Relaxed surfaces of Tb3Ag3Ga8 (Immm)

Miller indices refer to the conventional cell with roughly a = 4.4 Å, b = 9.6 Å, c = 13.0 Å. A slab's termination, or an adsorbate's site, needn't be the most stable one. Unless it was free, the lattice is the bulk crystal's, which may come from another functional.

A (123) slab (15 Ag, 40 Ga and 15 Tb atoms), relaxed in r2SCAN:
70
Lattice="8.3008 0 0 -3.2133 12.3756 0 0 0 27.0689" pbc="T T F"
Ga 0.318 8.621 7.678
Ga 7.799 0.2 7.908
Ga 0.393 11.118 8.026
Ag 5.348 0.734 8.239
Ga 7.468 2.687 8.205
Ga 2.295 4.544 8.197
Tb -0.708 5.766 8.231
Ag 4.894 3.638 8.499
Ga -2.162 8.435 8.525
Tb 3.235 9.886 8.51
Tb 2.26 1.54 8.58
Ag 4.478 6.443 8.662
Ga -2.061 11.005 8.835
Ga 1.892 7.016 8.908
Ga 0.742 3.474 10.261
Ga 1.506 11.718 10.351
Ga 4.655 1.888 10.643
Ag 6.569 4.058 10.779
Tb 0.284 8.991 10.773
Ga 3.402 7.775 10.901
Tb 7.637 0.674 11.028
Ga 0.399 5.924 10.984
Ag 6.072 6.865 11.008
Tb 3.463 4.715 11.139
Ag 5.54 9.667 11.13
Ga -0.963 11.757 11.226
Ga 2.174 1.941 11.638
Ga 2.99 10.206 11.647
Ga 5.853 2.624 12.844
Ga 1.89 6.695 12.887
Ga 5.789 5.171 13.232
Ag -0.635 7.277 13.326
Tb 1.381 12.209 13.364
Tb 0.441 3.892 13.534
Ag -1.166 10.08 13.534
Ga 4.531 11.014 13.507
Ga 1.438 9.146 13.561
Ag 1.517 0.507 13.743
Tb 4.588 7.951 13.705
Ga 3.394 2.613 13.837
Ga 7.292 1.089 14.182
Ga 3.329 5.16 14.225
Ga -1.292 5.843 15.431
Ga 2.98 9.954 15.421
Ga -1.369 8.403 15.843
Tb 5.72 3.069 15.93
Ag 0.429 10.492 15.938
Tb 1.546 7.11 16.041
Ag 3.11 0.919 16.061
Ga 0.482 1.86 16.085
Ga 5.78 0.009 16.168
Ag 2.613 3.726 16.29
Tb -2.615 11.168 16.296
Ga 4.527 5.896 16.426
Ga 4.463 8.441 16.718
Ga 0.139 4.311 16.808
Ga 7.291 0.768 18.161
Ga -0.271 9.155 18.234
Ag 4.704 1.341 18.407
Tb -1.379 6.244 18.489
Ga -0.17 11.725 18.544
Ag 4.288 4.146 18.57
Tb 2.734 10.274 18.559
Tb 1.59 2.018 18.838
Ag 3.835 7.05 18.83
Ga 6.887 3.241 18.872
Ga 1.714 5.097 18.864
Ga 5.577 9.042 19.043
Ga 1.384 7.584 19.161
Ga -2.65 11.539 19.391

A (100) slab (15 Ag, 40 Ga and 15 Tb atoms), relaxed in r2SCAN:
70
Lattice="9.4899 0 0 0 12.9305 0 0 0 23.9487" pbc="T T F"
Ga 1.31 2.189 7.515
Ga 8.18 2.189 7.515
Ga 2.284 4.668 7.477
Ga 7.206 4.668 7.477
Ga 2.284 8.263 7.477
Ga 7.206 8.263 7.477
Ga 1.31 10.742 7.515
Ga 8.18 10.742 7.515
Ag 2.819 0 7.748
Ag 6.671 0 7.748
Tb 4.745 2.662 7.7
Ag 0 6.465 7.73
Tb 4.745 10.269 7.7
Tb 4.745 6.465 7.869
Tb 0 0 9.73
Tb 0 3.896 9.745
Tb 0 9.035 9.745
Ag 4.745 0 9.818
Ga 2.59 1.864 9.782
Ga 6.9 1.864 9.782
Ga 3.476 4.38 9.844
Ga 6.014 4.38 9.844
Ag 1.89 6.465 9.819
Ag 7.6 6.465 9.819
Ga 3.476 8.551 9.844
Ga 6.014 8.551 9.844
Ga 2.59 11.066 9.782
Ga 6.9 11.066 9.782
Ag 2.879 0 11.974
Ag 6.611 0 11.974
Ga 1.246 2.079 11.974
Ga 8.243 2.079 11.974
Tb 4.745 2.548 11.974
Ga 2.063 4.612 11.974
Ga 7.427 4.612 11.974
Ag 0 6.465 11.974
Tb 4.745 6.465 11.974
Ga 2.063 8.319 11.974
Ga 7.427 8.319 11.974
Tb 4.745 10.383 11.974
Ga 1.246 10.851 11.974
Ga 8.243 10.851 11.974
Ag 4.745 0 14.131
Ga 3.476 4.38 14.105
Ga 6.014 4.38 14.105
Ag 1.89 6.465 14.13
Ag 7.6 6.465 14.13
Ga 3.476 8.551 14.105
Ga 6.014 8.551 14.105
Tb 0 0 14.219
Ga 2.59 1.864 14.166
Ga 6.9 1.864 14.166
Tb 0 3.896 14.203
Tb 0 9.035 14.203
Ga 2.59 11.066 14.166
Ga 6.9 11.066 14.166
Tb 4.745 6.465 16.08
Ag 2.819 0 16.201
Ag 6.671 0 16.201
Tb 4.745 2.662 16.249
Ag 0 6.465 16.218
Tb 4.745 10.269 16.249
Ga 1.31 2.189 16.433
Ga 8.18 2.189 16.433
Ga 1.31 10.742 16.433
Ga 8.18 10.742 16.433
Ga 2.284 4.668 16.472
Ga 7.206 4.668 16.472
Ga 2.284 8.263 16.472
Ga 7.206 8.263 16.472

A (011) slab (6 Ag, 16 Ga and 6 Tb atoms), relaxed in r2SCAN with the first 11 atoms held:
28
Lattice="4.2844 0 0 2.1422 8.0196 0 0 0 29.5123" pbc="T T F"
Ga 4.284 7.877 12.068
Ga 2.142 2.413 12.903
Tb 4.284 4.809 13.12
Ga 2.142 7.206 13.337
Ga 4.284 1.742 14.172
Ga 2.142 5.735 15.341
Ag 2.142 3.11 15.435
Tb 4.284 7.949 15.424
Ga 4.284 4.726 16.362
Ag 4.284 2.002 16.945
Ga 2.142 7.298 17.528
Ga 4.285 3.384 7.581
Ag 4.284 0.607 7.921
Tb 2.142 5.345 7.907
Ga 2.142 2.258 8.506
Ag 4.284 7.542 9.277
Ga 4.284 4.875 9.913
Tb 4.284 1.718 10.708
Ag 2.142 6.499 10.844
Ga 2.142 3.86 10.886
Tb 2.142 4.014 18.427
Ag 2.142 0.882 18.478
Ga 4.285 6.229 18.569
Ga 4.283 2.173 19.857
Ga 4.285 4.855 20.72
Tb 2.141 7.12 20.669
Ga 2.141 1.233 21.266
Ga 2.143 3.75 21.515

A (001) slab (6 Ag, 16 Ga and 6 Tb atoms), relaxed in r2SCAN:
28
Lattice="4.2844 0 0 0 9.4899 0 0 0 26.9867" pbc="T T F"
Tb 0 0 7.776
Ga 2.142 2.126 8.146
Ga 2.142 7.364 8.146
Ga 0 3.471 8.158
Ga 0 6.019 8.158
Ag 2.142 0 10.195
Tb 2.142 4.745 10.171
Ag 0 1.877 10.292
Ag 0 7.612 10.292
Ga 2.142 2.094 12.076
Ga 2.142 7.396 12.076
Ga 0 3.504 12.343
Ga 0 5.986 12.343
Tb 0 0 12.816
Tb 2.142 4.745 14.171
Ga 2.142 1.241 14.644
Ga 2.142 8.249 14.644
Ga 0 2.651 14.91
Ga 0 6.839 14.91
Ag 2.142 2.867 16.694
Ag 2.142 6.622 16.694
Tb 0 0 16.815
Ag 0 4.745 16.792
Ga 2.142 1.274 18.828
Ga 0 2.619 18.841
Ga 0 6.871 18.841
Ga 2.142 8.216 18.828
Tb 2.142 4.745 19.211

A (012) slab (12 Ag, 32 Ga and 12 Tb atoms), relaxed in r2SCAN:
56
Lattice="4.2844 0 0 0 22.9659 0 0 0 25.5036" pbc="T T F"
Ga 2.142 5.267 7.862
Ag 0 20.206 7.901
Ga 0 4.031 8.336
Tb 2.142 12.575 8.415
Ga 0 22.952 8.353
Ga 2.142 16.007 8.528
Ga 0 10.545 8.744
Ga 0 14.665 8.808
Ag 2.142 18.69 8.785
Ga 2.142 21.603 8.848
Tb 0 7.167 8.879
Tb 2.142 1.974 9.047
Ga 2.142 9.453 9.508
Ag 0 17.15 9.829
Ag 2.142 4.925 10.498
Ga 0 12.757 10.553
Tb 0 20.243 10.804
Ga 0 0.635 10.955
Ga 2.142 7.478 11.136
Ag 0 3.35 11.282
Ga 2.142 11.574 11.405
Ga 2.142 18.023 11.455
Ga 2.142 22.285 11.531
Tb 2.142 14.813 11.559
Ga 0 6.118 11.806
Tb 0 9.534 11.888
Ag 2.142 1.84 12.323
Ga 0 17.009 12.479
Ga 2.142 20.236 13.024
Ag 0 12.44 13.181
Tb 2.142 4.745 13.616
Ga 2.142 8.161 13.697
Tb 0 22.432 13.945
Ga 0 14.96 13.972
Ga 0 19.222 14.049
Ga 0 2.705 14.099
Ag 2.142 10.929 14.221
Ga 0 6.801 14.367
Ga 2.142 13.645 14.548
Tb 2.142 17.003 14.699
Ga 2.142 1.522 14.951
Ag 0 9.355 15.005
Ag 2.142 20.095 15.675
Ga 0 4.826 15.996
Tb 0 12.306 16.456
Tb 2.142 7.112 16.624
Ga 0 15.643 16.656
Ag 0 18.555 16.719
Ga 2.142 22.58 16.696
Ga 2.142 3.734 16.759
Ga 0 21.239 16.975
Tb 0 1.704 17.088
Ga 2.142 10.248 17.168
Ga 2.142 14.293 17.151
Ga 0 9.012 17.642
Ag 2.142 17.039 17.603
